Relaxed point defects in Bi2Se3O9 (P21/c)

Each is one defect in a periodic cell, named by the atoms that it adds and removes. Nearby atoms may have rearranged, and its site needn't be the most stable one. Unless it was free, the lattice is the bulk crystal's, which may come from another functional.

Mn in place of one Se atom (Bi16MnO72Se23, charge -3, atomic moments summing to 3.8 μB), loosely relaxed in r2SCAN:
112
Lattice="0 -9.4704 0 -13.5429 0 -0.0029 -6.3878 0 -13.6421" pbc="T T T"
Se -15.304 -5.197 -13.545
O -15.768 -8.355 -13.417
O -15.766 -3.529 -13.418
Se -15.621 -0.61 -13.33
O -7.698 -6.85 -12.779
O -7.659 -2.155 -12.809
O -9.929 -8.503 -12.449
O -9.937 -3.77 -12.433
O -16.876 -1.009 -12.288
Se -6.387 -6.041 -12.03
O -16.919 -5.424 -11.957
Se -6.319 -1.441 -12.027
Se -13.147 -7.51 -11.844
Se -13.096 -2.835 -11.845
O -13.126 -9.176 -11.491
Bi -9.566 -6.414 -11.528
Bi -9.581 -1.68 -11.525
O -13.082 -4.483 -11.413
Bi -16.834 -7.418 -11.18
O -5.632 -7.332 -11.194
Bi -16.806 -3.258 -11.155
O -5.604 -2.781 -11.232
O -14.418 -6.909 -10.882
O -14.398 -2.227 -10.934
O -11.884 -6.929 -10.829
O -11.853 -2.186 -10.848
O -7.371 -5.395 -10.748
O -7.296 -0.785 -10.734
O -8.983 -7.832 -9.868
O -9.03 -3.04 -9.811
O -17.999 -9.332 -9.71
O -15.401 -9.354 -9.587
O -15.412 -4.594 -9.463
O -4.451 -4.55 -9.488
Bi -13.089 -5.391 -9.356
Bi -13.193 -0.647 -9.43
O -10.756 -0.282 -9.389
O -10.749 -4.993 -9.295
Bi -6.667 -8.86 -9.012
O -16.77 -6.827 -8.95
O -16.745 -2.12 -8.997
Bi -6.716 -4.009 -8.932
Se -16.747 -0.462 -8.689
Se -9.966 -8.477 -8.574
Se -16.715 -5.183 -8.524
Se -10.004 -3.663 -8.506
O -13.105 -7.974 -8.269
O -13.078 -3.237 -8.274
O -6.503 -6.127 -8.088
O -6.402 -1.434 -8.129
O -8.677 -9.261 -7.8
O -8.692 -4.387 -7.71
Se -14.296 -7.721 -7.063
Se -14.264 -2.948 -7.067
O -14.223 -6.009 -6.96
O -14.138 -1.235 -6.987
O -5.673 -8.248 -6.827
O -5.688 -3.518 -6.817
Se -5.652 -6.551 -6.657
Se -5.648 -1.791 -6.587
O -11.248 -5.048 -5.926
O -11.213 -0.268 -5.893
O -13.472 -8.083 -5.596
O -13.477 -3.344 -5.601
O -6.847 -1.518 -5.47
O -6.836 -6.349 -5.427
Se -9.958 -5.8 -5.118
Se -3.135 -4.273 -5.066
Se -9.895 -0.995 -5.084
Se -3.17 -9.121 -5.048
O -3.144 -7.437 -4.762
Bi -13.196 -5.483 -4.612
O -3.176 -2.629 -4.632
Bi -13.124 -0.692 -4.649
O -9.204 -4.497 -4.303
O -9.229 -9.161 -4.224
O -4.438 -4.939 -4.182
Bi -6.849 -4.25 -4.184
O -1.908 -4.901 -4.059
O -4.441 -0.201 -4.065
Bi -6.824 -8.562 -3.959
O -1.904 -0.199 -4.01
O -10.956 -6.422 -3.827
O -10.917 -1.717 -3.85
O -12.547 -8.83 -2.971
O -12.595 -4.049 -2.969
O -8.035 -2.523 -2.876
O -5.421 -7.201 -2.807
O -8.086 -7.279 -2.719
O -14.278 -6.826 -2.662
Bi -3.324 -6.559 -2.682
O -5.495 -2.613 -2.638
Bi -3.172 -1.719 -2.566
O -14.365 -2.122 -2.514
Bi -10.162 -7.763 -2.123
Bi -10.296 -3.026 -2.108
O -6.735 -0.299 -2.065
Mn -6.699 -6.038 -2.032
Se -6.829 -1.976 -1.774
Se -13.555 -8.077 -1.745
Se -13.583 -3.4 -1.684
O -3.201 -8.655 -1.482
O -3.133 -3.874 -1.464
O -9.887 -0.965 -1.26
O -9.982 -5.662 -1.172
O -12.308 -7.301 -0.923
O -7.482 -4.756 -0.898
O -12.286 -2.597 -0.931
Se -4.378 -8.893 -0.257
Se -4.322 -4.177 -0.278
O -4.174 -5.889 -0.158
O -4.263 -1.138 -0.136

Mn in place of one Se atom (Bi16MnO72Se23, charge -2, atomic moments summing to 4.7 μB), loosely relaxed in r2SCAN:
112
Lattice="0 -9.4704 0 -13.5429 0 -0.0029 -6.3878 0 -13.6421" pbc="T T T"
O -15.792 -8.354 -13.421
Se -15.914 -5.406 -13.301
O -15.904 -3.675 -13.299
Se -15.64 -0.566 -13.34
O -7.489 -6.763 -13.211
O -7.594 -2.176 -12.787
O -9.695 -8.588 -12.489
O -9.856 -3.785 -12.491
O -17.221 -5.696 -12.186
Mn -5.785 -6.171 -12.127
O -16.772 -0.87 -12.062
Se -6.275 -1.405 -12.038
Se -13.034 -7.56 -11.836
Se -13.093 -2.801 -11.835
Bi -9.166 -6.324 -11.639
O -13.068 -4.469 -11.513
Bi -9.516 -1.659 -11.544
O -13.051 -9.221 -11.426
O -5.522 -2.688 -11.175
O -5.431 -7.784 -10.952
Bi -16.719 -3.016 -10.97
Bi -16.845 -7.983 -10.86
O -14.298 -6.921 -10.892
O -11.753 -6.93 -10.879
O -7.274 -5.411 -10.898
O -14.364 -2.216 -10.859
O -11.808 -2.209 -10.854
O -7.265 -0.716 -10.773
O -8.739 -7.784 -9.949
O -8.946 -3.05 -9.848
O -15.395 -4.717 -9.636
O -17.936 -4.614 -9.585
Bi -12.989 -5.452 -9.485
O -10.67 -5.009 -9.464
O -10.585 -0.224 -9.471
O -17.781 -9.469 -9.373
O -15.268 -9.434 -9.387
Bi -12.965 -0.663 -9.35
Bi -6.78 -4.204 -9.177
Bi -6.568 -8.737 -9.141
O -16.758 -6.895 -8.834
O -16.572 -2.249 -8.827
Se -9.845 -8.348 -8.685
Se -16.657 -5.217 -8.59
Se -9.951 -3.733 -8.584
Se -16.494 -0.613 -8.389
O -12.997 -3.235 -8.308
O -12.988 -7.962 -8.218
O -6.468 -6.26 -8.15
O -6.503 -1.493 -8.1
O -8.648 -9.052 -7.751
O -8.672 -4.534 -7.817
Se -14.194 -2.988 -7.107
O -14.173 -1.283 -7.051
Se -14.208 -7.687 -7.048
O -14.158 -5.968 -6.989
O -5.676 -8.196 -6.606
Se -5.673 -6.49 -6.631
O -5.746 -3.509 -6.584
Se -5.717 -1.788 -6.63
O -11.262 -5.134 -5.946
O -11.283 -0.26 -5.849
O -13.392 -3.341 -5.622
O -13.441 -7.968 -5.537
O -6.889 -6.181 -5.461
O -6.907 -1.494 -5.407
Se -9.982 -5.833 -5.055
Se -3.26 -4.226 -5.086
Se -9.993 -1.048 -5.096
Se -3.267 -8.972 -5.044
O -3.232 -7.311 -4.698
Bi -13.203 -5.391 -4.727
O -3.209 -2.572 -4.695
Bi -13.16 -0.508 -4.425
O -9.238 -9.227 -4.271
Bi -6.916 -8.794 -4.283
O -9.274 -4.47 -4.31
Bi -6.881 -4.042 -4.344
O -4.579 -4.811 -4.153
O -2.029 -4.869 -4.071
O -4.561 -0.099 -4.095
O -2.018 -0.101 -4.018
O -11.052 -6.393 -3.791
O -10.977 -1.687 -3.784
O -12.611 -8.701 -2.855
O -8.169 -7.232 -2.922
O -12.633 -4.012 -2.95
O -8.129 -2.5 -2.837
O -5.564 -2.492 -2.79
O -5.619 -7.248 -2.748
Bi -3.327 -6.363 -2.621
Bi -3.221 -1.659 -2.627
O -14.413 -2.065 -2.508
O -14.556 -6.609 -2.218
O -6.884 -4.963 -2.245
O -6.87 -0.234 -2.205
Bi -10.755 -7.89 -2.122
Bi -10.421 -3.072 -2.097
Se -6.966 -6.624 -1.878
Se -6.861 -1.897 -1.85
Se -13.663 -3.372 -1.691
O -3.198 -8.561 -1.524
O -3.215 -3.843 -1.542
O -10.193 -5.644 -1.197
O -10.116 -0.999 -1.12
Se -0.504 -7.674 -0.988
O -12.358 -2.61 -0.896
O -12.438 -7.127 -0.662
O -4.232 -5.846 -0.257
Se -4.346 -4.138 -0.282
Se -4.272 -8.876 -0.221
O -4.209 -1.133 -0.212

Mn in place of one Se atom (Bi16MnO72Se23, atomic moments summing to 2.8 μB), loosely relaxed in r2SCAN:
112
Lattice="0 -9.4704 0 -13.5429 0 -0.0029 -6.3878 0 -13.6421" pbc="T T T"
O -15.665 -3.569 -13.49
O -15.751 -8.335 -13.439
Se -15.578 -5.286 -13.412
Se -15.635 -0.581 -13.366
O -7.707 -6.845 -12.734
O -7.718 -2.244 -12.697
O -10.125 -3.954 -12.501
O -9.91 -8.558 -12.396
O -16.774 -5.57 -12.22
O -16.855 -0.875 -12.199
Se -13.196 -7.566 -11.896
Se -6.416 -6.071 -11.947
Se -13.214 -2.829 -11.854
Se -6.435 -1.402 -11.946
O -13.16 -9.222 -11.519
O -13.234 -4.486 -11.483
Bi -9.658 -1.793 -11.525
Bi -9.624 -6.463 -11.426
O -5.623 -7.372 -11.169
Bi -16.84 -7.734 -11.099
Bi -16.839 -3.02 -11.079
O -5.629 -2.659 -11.11
O -14.489 -6.967 -10.954
O -11.95 -6.942 -10.885
O -14.504 -2.205 -10.921
O -11.955 -2.236 -10.837
O -7.432 -0.751 -10.665
O -7.421 -5.493 -10.628
O -9.07 -7.785 -9.755
O -9.07 -3.154 -9.819
O -18.048 -9.306 -9.656
O -18.045 -4.596 -9.651
O -15.494 -9.316 -9.582
O -15.492 -4.589 -9.545
Bi -13.174 -5.408 -9.422
Bi -13.168 -0.654 -9.432
O -10.808 -0.298 -9.354
O -10.794 -5.098 -9.338
O -16.792 -6.855 -9.007
O -16.808 -2.107 -9.019
Bi -6.797 -8.844 -8.926
Bi -6.786 -4.084 -8.915
Se -16.797 -5.199 -8.625
Se -16.792 -0.446 -8.648
Se -10.068 -8.492 -8.488
Se -10.056 -3.777 -8.519
O -13.133 -7.961 -8.318
O -13.122 -3.247 -8.318
O -6.483 -6.143 -7.983
O -6.474 -1.416 -8.025
O -8.75 -9.266 -7.748
O -8.743 -4.508 -7.719
Se -14.289 -7.688 -7.082
Se -14.279 -2.943 -7.093
O -14.178 -5.975 -6.988
O -14.132 -1.229 -7.011
O -5.777 -8.264 -6.676
O -5.707 -3.51 -6.715
Se -5.657 -6.561 -6.529
Se -5.646 -1.789 -6.548
O -11.183 -4.956 -5.929
O -11.129 -0.157 -5.868
O -13.445 -8.062 -5.631
O -13.461 -3.328 -5.632
O -6.813 -6.301 -5.282
O -6.799 -1.574 -5.329
Se -9.869 -5.717 -5.162
Se -9.82 -0.912 -5.075
Se -3.114 -9.03 -5.006
Se -3.125 -4.271 -5.028
O -3.055 -7.36 -4.671
Bi -13.108 -5.403 -4.699
O -3.132 -2.613 -4.65
Bi -13.068 -0.653 -4.706
O -9.118 -4.412 -4.332
Bi -6.816 -4.001 -4.256
O -9.126 -9.08 -4.191
O -4.411 -4.912 -4.11
Bi -6.772 -8.641 -3.965
O -1.873 -4.881 -3.999
O -15.406 -0.177 -3.988
O -4.395 -0.137 -4.041
O -10.842 -6.364 -3.866
O -10.851 -1.633 -3.861
O -12.469 -8.763 -3.022
O -12.523 -3.997 -3.022
O -5.304 -7.229 -2.76
O -7.992 -2.457 -2.844
O -5.436 -2.458 -2.771
O -14.223 -6.813 -2.583
Bi -3.056 -6.427 -2.621
Bi -3.09 -1.683 -2.591
O -14.293 -2.089 -2.502
O -7.81 -7.295 -2.425
O -6.769 -4.826 -2.17
Bi -10.188 -7.71 -2.131
Bi -10.3 -3.012 -2.141
O -6.722 -0.258 -2.007
Se -6.728 -1.941 -1.78
Se -13.475 -8.112 -1.748
Mn -6.425 -6.427 -1.727
Se -13.538 -3.411 -1.721
O -3.234 -4.022 -1.476
O -3.096 -8.687 -1.435
O -10.004 -5.619 -1.245
O -10.007 -0.933 -1.226
O -12.189 -7.348 -0.95
O -12.247 -2.664 -0.904
O -4.878 -5.844 -0.439
Se -4.53 -4.114 -0.376
Se -4.297 -8.926 -0.243
O -4.227 -1.177 -0.14

Mn in place of one Se atom (Bi16MnO72Se23, charge +2, atomic moments summing to 0.9 μB), loosely relaxed in r2SCAN:
112
Lattice="0 -9.4704 0 -13.5429 0 -0.0029 -6.3878 0 -13.6421" pbc="T T T"
O -15.775 -3.599 -13.515
O -15.663 -8.344 -13.449
Se -15.606 -5.306 -13.408
Se -15.587 -0.599 -13.35
O -19.326 -5.116 -13.073
O -7.693 -6.929 -12.857
Mn -6.065 -6.645 -12.803
O -7.632 -2.172 -12.694
O -9.964 -8.501 -12.436
O -9.948 -3.79 -12.405
O -16.783 -0.859 -12.162
O -16.629 -5.591 -12.074
Se -6.331 -1.369 -11.937
Se -13.091 -7.539 -11.818
Se -13.129 -2.81 -11.777
Bi -9.712 -6.483 -11.575
Bi -9.565 -1.716 -11.511
O -13.056 -9.19 -11.434
O -5.46 -7.318 -11.441
O -13.12 -4.467 -11.388
Bi -16.594 -7.744 -11.019
Bi -16.792 -3.025 -11.011
O -5.575 -2.61 -11.035
O -14.434 -2.192 -10.869
O -14.369 -6.966 -10.843
O -11.823 -6.897 -10.813
O -11.882 -2.197 -10.754
O -7.363 -0.675 -10.697
O -9.005 -7.768 -9.794
O -8.947 -3.126 -9.841
O -17.997 -9.267 -9.634
O -15.437 -9.277 -9.534
O -15.408 -4.557 -9.46
O -17.97 -4.503 -9.502
Bi -13.068 -0.632 -9.364
Bi -13.069 -5.308 -9.292
O -10.759 -0.236 -9.326
O -10.722 -4.985 -9.207
Bi -6.791 -8.829 -8.953
O -16.753 -6.821 -8.98
O -16.757 -2.063 -8.964
Bi -6.691 -3.947 -8.779
Se -16.76 -0.401 -8.609
Se -9.989 -8.422 -8.501
Se -16.707 -5.177 -8.543
Se -9.964 -3.624 -8.503
O -13.065 -7.932 -8.226
O -13.084 -3.198 -8.198
O -6.462 -1.468 -8.084
O -6.51 -6.115 -8.028
O -8.684 -9.242 -7.755
O -8.659 -4.299 -7.625
Se -14.264 -7.652 -7.041
Se -14.293 -2.922 -7.016
O -14.131 -5.934 -6.915
O -14.151 -1.208 -6.892
O -5.763 -3.513 -6.758
O -5.822 -8.284 -6.718
Se -5.695 -6.568 -6.575
Se -5.66 -1.779 -6.575
O -11.238 -0.247 -5.884
O -11.262 -4.944 -5.833
O -13.502 -8.052 -5.55
O -13.516 -3.3 -5.526
O -6.846 -1.543 -5.396
O -6.856 -6.324 -5.344
Se -9.948 -5.764 -5.131
Se -3.201 -9.005 -5.009
Se -3.202 -4.311 -5.005
Se -9.956 -0.993 -5.049
O -3.218 -2.643 -4.662
Bi -13.184 -0.677 -4.703
O -3.219 -7.35 -4.625
Bi -13.177 -5.38 -4.639
O -9.18 -4.507 -4.257
O -9.224 -9.153 -4.197
Bi -6.826 -8.817 -4.231
Bi -6.9 -4.103 -4.199
O -4.517 -4.912 -4.092
O -4.53 -0.159 -4.128
O -1.973 -4.903 -3.951
O -1.977 -0.16 -3.969
O -10.907 -6.473 -3.85
O -10.983 -1.63 -3.797
O -12.633 -4.034 -2.885
O -8.079 -2.539 -2.85
O -12.639 -8.71 -2.846
O -8.107 -7.292 -2.767
O -5.579 -7.265 -2.718
O -5.544 -2.563 -2.723
Bi -3.248 -6.41 -2.578
Bi -3.186 -1.739 -2.595
O -14.41 -2.068 -2.529
O -14.464 -6.874 -2.428
Bi -10.244 -7.824 -2.178
O -6.812 -0.272 -2.18
O -6.877 -5.012 -2.141
Bi -10.426 -3.02 -2.07
Se -6.842 -1.934 -1.809
Se -13.854 -8.285 -1.734
Se -6.842 -6.663 -1.747
Se -13.642 -3.321 -1.637
O -3.237 -8.641 -1.481
O -3.215 -3.943 -1.446
O -9.984 -0.94 -1.207
O -10.166 -5.768 -1.134
O -12.342 -2.463 -0.938
O -12.654 -7.563 -0.577
Se -4.393 -8.932 -0.268
Se -4.387 -4.157 -0.222
O -4.323 -5.888 -0.072
O -4.231 -1.162 -0.127

Co in place of one Bi atom (Bi15CoO72Se24, atomic moments summing to 3.9 μB), loosely relaxed in r2SCAN:
112
Lattice="0 -9.4704 0 -13.5429 0 -0.0029 -6.3878 0 -13.6421" pbc="T T T"
O -15.743 -8.392 -13.509
O -15.72 -3.655 -13.52
Se -15.567 -5.368 -13.429
Se -15.694 -0.637 -13.421
O -7.639 -6.652 -12.669
O -7.664 -2.107 -12.621
O -9.82 -8.474 -12.367
O -9.913 -3.792 -12.38
O -16.802 -5.664 -12.276
O -16.874 -0.904 -12.208
Se -13.185 -7.56 -11.921
Se -13.217 -2.845 -11.922
Se -6.335 -5.999 -11.809
Se -6.368 -1.357 -11.826
O -13.154 -9.221 -11.544
Bi -9.622 -6.392 -11.463
O -13.186 -4.497 -11.53
Bi -9.635 -1.736 -11.454
Bi -16.828 -7.8 -11.128
O -5.61 -7.393 -11.134
Bi -16.834 -3.083 -11.085
O -14.484 -6.98 -10.975
O -5.649 -2.664 -10.992
O -14.521 -2.25 -10.989
O -11.936 -6.935 -10.906
O -11.969 -2.217 -10.914
O -7.39 -0.692 -10.552
O -7.319 -5.5 -10.436
O -4.532 -9.342 -9.674
O -9.051 -7.821 -9.716
O -18.057 -4.67 -9.675
O -8.982 -3.128 -9.719
O -15.518 -9.362 -9.6
O -15.52 -4.611 -9.554
Bi -13.167 -5.408 -9.451
Bi -13.177 -0.669 -9.476
O -10.853 -0.305 -9.41
O -10.817 -5.037 -9.345
O -16.738 -6.917 -9.048
O -16.812 -2.156 -9.043
Bi -6.879 -8.814 -8.905
Bi -6.741 -4.152 -8.783
Se -16.824 -0.493 -8.677
Se -16.813 -5.275 -8.643
Se -10.077 -8.547 -8.502
Se -10.001 -3.809 -8.473
O -13.13 -7.991 -8.378
O -13.141 -3.243 -8.352
O -6.417 -1.31 -7.9
O -8.787 -9.416 -7.802
O -6.114 -6.226 -7.82
O -8.721 -4.671 -7.735
Se -14.274 -7.721 -7.126
Se -14.305 -2.97 -7.127
O -14.134 -6.007 -7.03
O -14.19 -1.256 -7.013
O -5.646 -3.254 -6.407
Se -5.653 -1.551 -6.372
Se -5.824 -6.583 -6.159
O -11.217 -0.412 -6.081
O -6.51 -8.196 -6.012
O -11.164 -4.905 -5.885
O -13.42 -8.125 -5.691
O -13.477 -3.348 -5.667
O -7.042 -5.688 -5.446
Se -9.925 -1.151 -5.267
O -6.94 -1.305 -5.237
Se -9.846 -5.643 -5.089
Se -3.128 -4.199 -4.995
Se -3.027 -9.024 -4.935
Bi -13.117 -5.416 -4.729
Bi -13.121 -0.737 -4.748
O -2.996 -7.347 -4.62
O -3.032 -2.555 -4.593
O -9.182 -9.226 -4.536
Co -7.292 -8.976 -4.405
O -9.159 -4.32 -4.231
O -4.43 -4.783 -4.052
Bi -6.778 -3.892 -4.113
O -1.881 -4.873 -4.007
O -4.275 -0.179 -3.997
O -10.884 -6.351 -3.856
O -10.873 -1.688 -3.917
O -15.289 -0.12 -3.906
O -7.877 -7.316 -3.373
O -12.456 -8.761 -3.091
O -12.542 -4.031 -3.042
O -5.296 -7.159 -2.938
O -14.221 -6.812 -2.595
Bi -3.094 -6.407 -2.599
O -7.998 -2.475 -2.559
O -5.428 -2.349 -2.57
O -6.886 -0.069 -2.626
O -14.237 -2.086 -2.479
Bi -3.044 -1.625 -2.532
Bi -10.294 -7.796 -2.237
O -6.839 -5.107 -2.231
Se -6.74 -6.816 -2.147
Bi -10.321 -3.082 -2.144
Se -13.484 -8.133 -1.816
Se -6.743 -1.571 -1.824
Se -13.556 -3.462 -1.728
O -3.04 -8.601 -1.404
O -3.146 -3.908 -1.421
O -9.898 -5.744 -1.308
O -10.135 -0.965 -1.249
O -12.163 -7.39 -1.021
O -12.254 -2.801 -0.859
Se -4.225 -8.854 -0.202
Se -4.32 -4.191 -0.225
O -4.176 -5.902 -0.068
O -4.131 -1.097 -0.07

Co in place of one Bi atom (Bi15CoO72Se24, charge +2, atomic moments summing to 1.8 μB), loosely relaxed in r2SCAN:
112
Lattice="0 -9.4704 0 -13.5429 0 -0.0029 -6.3878 0 -13.6421" pbc="T T T"
O -15.783 -3.568 -13.48
O -15.789 -8.28 -13.396
Se -15.724 -5.287 -13.369
Se -15.641 -0.535 -13.275
O -7.653 -6.923 -12.685
O -7.631 -2.191 -12.698
O -9.912 -3.812 -12.458
O -9.898 -8.537 -12.448
O -16.831 -0.822 -12.093
O -16.765 -5.511 -12.03
Se -13.179 -7.506 -11.884
Se -6.332 -6.174 -11.925
Se -13.183 -2.819 -11.894
Se -6.327 -1.435 -11.917
O -13.149 -9.174 -11.54
Bi -9.591 -6.454 -11.535
O -13.163 -4.472 -11.509
Bi -9.591 -1.747 -11.549
Bi -16.773 -7.754 -10.972
O -5.619 -7.459 -11.04
Bi -16.767 -3.073 -10.966
O -5.641 -2.72 -10.997
O -14.455 -6.93 -10.902
O -11.915 -6.91 -10.873
O -14.463 -2.214 -10.935
O -11.92 -2.183 -10.904
O -7.326 -5.476 -10.651
O -7.351 -0.707 -10.689
O -8.963 -7.859 -9.8
O -8.919 -3.125 -9.805
O -15.457 -9.326 -9.552
O -17.986 -4.637 -9.583
O -4.461 -9.281 -9.52
Bi -13.089 -0.637 -9.478
Bi -13.097 -5.362 -9.429
O -10.765 -5.013 -9.4
O -15.455 -4.523 -9.445
O -10.787 -0.287 -9.381
Bi -6.821 -8.838 -9.009
Bi -6.768 -4.056 -9.049
O -16.636 -6.86 -8.905
O -16.786 -2.109 -8.907
Se -16.72 -0.446 -8.566
Se -10.005 -8.49 -8.536
Se -16.74 -5.208 -8.54
Se -9.937 -3.801 -8.526
O -13.07 -7.893 -8.302
O -13.047 -3.138 -8.307
O -6.177 -6.486 -7.979
O -6.509 -1.493 -8.001
O -8.727 -9.332 -7.795
O -8.653 -4.672 -7.836
Se -14.203 -7.631 -7.059
Se -14.153 -2.822 -7.045
O -14.122 -5.92 -6.944
O -13.925 -1.11 -6.922
O -5.732 -3.498 -6.557
Se -5.583 -1.818 -6.609
Se -5.9 -6.714 -6.326
O -6.208 -8.465 -6.235
O -11.162 -5.028 -5.864
O -10.853 -9.335 -5.732
O -13.318 -7.969 -5.598
O -7.215 -5.961 -5.606
O -13.319 -3.246 -5.605
O -6.699 -1.469 -5.256
Se -9.549 -0.821 -5.163
Se -3.249 -9.007 -5.08
Se -3.195 -4.279 -5.086
Se -9.922 -5.805 -4.97
O -3.186 -7.37 -4.665
Bi -13.09 -5.314 -4.694
O -3.212 -2.639 -4.666
Bi -12.891 -0.49 -4.749
O -8.441 -9.049 -4.623
Co -6.531 -9.252 -4.5
O -4.52 -4.939 -4.229
O -9.174 -4.464 -4.203
Bi -6.818 -4.159 -4.172
O -4.632 -0.17 -4.205
O -2.04 -0.213 -4.086
O -1.977 -4.9 -4.022
O -6.183 -7.626 -3.782
O -10.471 -1.31 -3.772
O -11.034 -6.345 -3.727
O -12.55 -3.863 -2.999
O -12.728 -8.668 -2.888
O -8.494 -6.976 -2.71
O -6.835 -0.302 -2.703
Bi -3.104 -6.359 -2.61
O -7.973 -2.749 -2.57
O -5.449 -2.616 -2.621
Bi -3.093 -1.765 -2.577
O -14.47 -6.753 -2.396
O -6.393 -5.47 -2.371
O -14.383 -2.053 -2.439
Se -6.899 -7.103 -2.255
Bi -10.326 -2.942 -2.063
Bi -10.554 -7.694 -1.922
Se -6.733 -1.791 -1.886
Se -13.562 -3.348 -1.669
Se -13.767 -8.123 -1.603
O -3.3 -8.602 -1.542
O -3.146 -3.966 -1.509
O -10.368 -5.623 -1.062
O -10.002 -0.908 -1.132
O -12.298 -2.538 -0.872
O -12.51 -7.376 -0.735
Se -4.321 -4.243 -0.276
Se -4.355 -8.939 -0.244
O -4.145 -1.18 -0.159
O -4.121 -5.945 -0.146

Co in place of one Bi atom (Bi15CoO72Se24, charge +4, atomic moments summing to 1.8 μB), relaxed in r2SCAN:
112
Lattice="0 -9.4704 0 -13.5429 0 -0.0029 -6.3878 0 -13.6421" pbc="T T T"
O -15.833 -8.249 -13.61
O -15.739 -3.555 -13.495
Se -15.632 -5.275 -13.351
Se -15.705 -0.511 -13.409
O -7.682 -6.829 -12.69
O -7.69 -2.177 -12.655
O -10.075 -3.885 -12.48
O -9.896 -8.53 -12.386
O -16.856 -0.751 -12.198
O -16.805 -5.513 -12.147
Se -6.376 -6.121 -11.883
Se -13.224 -2.835 -11.855
Se -6.387 -1.437 -11.856
Se -13.166 -7.599 -11.835
O -13.161 -9.258 -11.474
O -13.236 -4.502 -11.522
Bi -9.612 -1.673 -11.457
Bi -9.599 -6.43 -11.359
O -5.652 -7.446 -11.068
Bi -16.855 -7.802 -11.01
O -14.461 -6.968 -10.916
Bi -16.831 -3.086 -10.949
O -5.706 -2.721 -10.945
O -14.502 -2.23 -10.891
O -11.921 -6.961 -10.826
O -11.959 -2.259 -10.827
O -7.394 -5.518 -10.566
O -7.43 -0.702 -10.629
O -8.955 -3.182 -9.893
O -9.001 -7.782 -9.728
O -18.006 -9.338 -9.625
O -15.463 -9.346 -9.585
O -4.495 -4.628 -9.586
Bi -13.176 -5.449 -9.462
O -15.518 -4.614 -9.516
O -10.759 -0.321 -9.494
O -10.753 -5.095 -9.402
Bi -13.134 -0.721 -9.433
Bi -6.804 -8.831 -8.971
O -16.778 -6.908 -8.944
Bi -6.791 -4.122 -8.943
O -16.779 -2.125 -8.911
Se -16.794 -5.259 -8.565
Se -10.029 -3.746 -8.634
Se -16.732 -0.448 -8.603
Se -10.025 -8.586 -8.528
O -13.095 -7.915 -8.359
O -13.193 -3.193 -8.239
O -6.421 -1.454 -7.984
O -6.378 -6.304 -7.902
O -8.727 -9.422 -7.842
O -8.78 -4.451 -7.717
Se -14.181 -7.705 -7.061
Se -14.41 -2.958 -7.087
O -14.068 -5.998 -6.882
O -14.368 -1.231 -6.901
Se -5.452 -1.752 -6.625
O -5.642 -3.431 -6.503
O -11.519 -1.407 -6.378
Se -5.718 -6.537 -6.35
O -5.948 -8.308 -6.211
O -13.255 -8.205 -5.685
O -11.059 -4.102 -5.627
O -13.68 -3.286 -5.538
Se -10.383 -2.253 -5.511
O -6.914 -5.919 -5.334
O -6.521 -1.366 -5.252
Se -3.21 -8.861 -5.075
Se -9.852 -5.383 -5.144
Se -3.155 -4.211 -4.968
O -8.202 -8.93 -4.761
Bi -13.296 -0.798 -4.801
O -3.033 -7.237 -4.631
Bi -13.279 -5.319 -4.579
O -3.191 -2.565 -4.595
Co -6.361 -9.155 -4.508
O -7.862 -7.84 -4.181
O -4.566 -9.356 -4.074
O -10.888 -6.2 -4.077
O -8.972 -4.373 -4.11
Bi -6.661 -3.944 -4.121
O -2.017 -0.134 -4.091
O -4.406 -4.852 -3.999
O -10.901 -1.822 -3.963
O -1.883 -4.816 -3.917
O -12.49 -8.812 -2.971
O -12.653 -4.018 -2.87
O -5.314 -7.055 -2.666
O -8.011 -2.434 -2.702
O -6.73 -0.071 -2.707
O -14.22 -6.835 -2.629
Bi -2.993 -6.395 -2.557
O -5.45 -2.404 -2.587
Bi -3.064 -1.649 -2.505
O -14.352 -2.032 -2.432
O -6.874 -4.97 -2.072
Bi -10.442 -7.695 -1.997
Bi -10.342 -3.027 -1.982
Se -6.782 -1.573 -1.899
Se -13.545 -8.174 -1.779
Se -13.618 -3.35 -1.581
Se -6.233 -6.395 -1.458
O -3.055 -8.613 -1.44
O -3.217 -3.85 -1.445
O -10.117 -0.883 -1.257
O -10.072 -5.643 -1.202
O -12.272 -7.397 -0.89
O -12.298 -2.612 -0.809
O -4.792 -5.743 -0.398
Se -4.48 -3.904 -0.316
Se -4.239 -8.91 -0.236
O -4.11 -1.157 -0.156
